Relaxed point defects in Ti5Sn4 (P63/mcm)

Each is one defect in a periodic cell, named by the atoms that it adds and removes. Nearby atoms may have rearranged, and its site needn't be the most stable one. Unless it was free, the lattice is the bulk crystal's, which may come from another functional.

One interstitial O atom (OSn24Ti30, net moment 2.2 μB), relaxed in r2SCAN with the lattice free:
55
Lattice="8.3513 -0.0207 5.6715 -4.1922 7.328 5.6697 -4.1576 -7.3089 5.6712" pbc="T T T"
Sn -0.005 0.022 2.813
Ti -3.038 -5.257 4.225
Sn -1.651 -2.856 4.236
Ti 1.077 -2.07 4.234
Sn 3.222 -0.196 4.227
Ti -2.348 -0.019 4.247
Ti 5.966 0.013 4.234
Ti 1.247 2.076 4.215
Sn -1.623 2.835 4.221
Ti -3.02 5.248 4.213
Sn 0.008 0.047 5.645
Ti 4.194 2.276 5.715
Sn -2.563 -4.434 7.007
Sn -3.27 0.022 7.048
Ti 2.369 -0.021 7.047
Sn 1.59 -2.855 7.075
Ti -1.193 -2.013 7.055
Sn 5.138 -0.059 7.113
Ti -1.23 2.074 7.074
Sn 1.595 2.833 7.104
Sn -2.575 4.496 7.063
Ti 0.043 -5.019 8.413
Ti -4.192 -2.426 8.441
Ti 0.015 4.864 8.444
Ti 4.163 -2.458 8.491
Sn -0.003 0.038 8.47
Ti -4.185 2.446 8.472
Ti 4.163 2.408 8.503
O -1.103 -4.583 9.892
Sn 2.524 -4.469 9.903
Sn -1.708 -2.475 9.874
Ti 1.206 -1.996 9.901
Sn -5.149 0.005 9.89
Sn 3.24 0.006 9.902
Ti -2.388 0.315 9.86
Ti 1.153 2.075 9.912
Sn -1.621 2.955 9.896
Sn 2.548 4.478 9.896
Ti -4.177 -2.446 11.313
Ti 4.149 -2.426 11.321
Sn -0.036 0.029 11.31
Ti -4.186 2.43 11.282
Ti 4.162 2.436 11.321
Sn 4.149 7.283 11.317
Ti 0.017 4.849 11.364
Ti 3.018 -5.275 12.722
Sn 1.601 -2.878 12.715
Ti -1.171 -2.071 12.708
Sn -3.224 -0.025 12.685
Ti 2.32 -0.039 12.727
Ti -1.193 2.078 12.728
Sn 1.609 2.814 12.75
Ti -5.997 0.037 12.751
Ti 2.994 5.227 12.752
Sn -0.031 -0.011 14.148
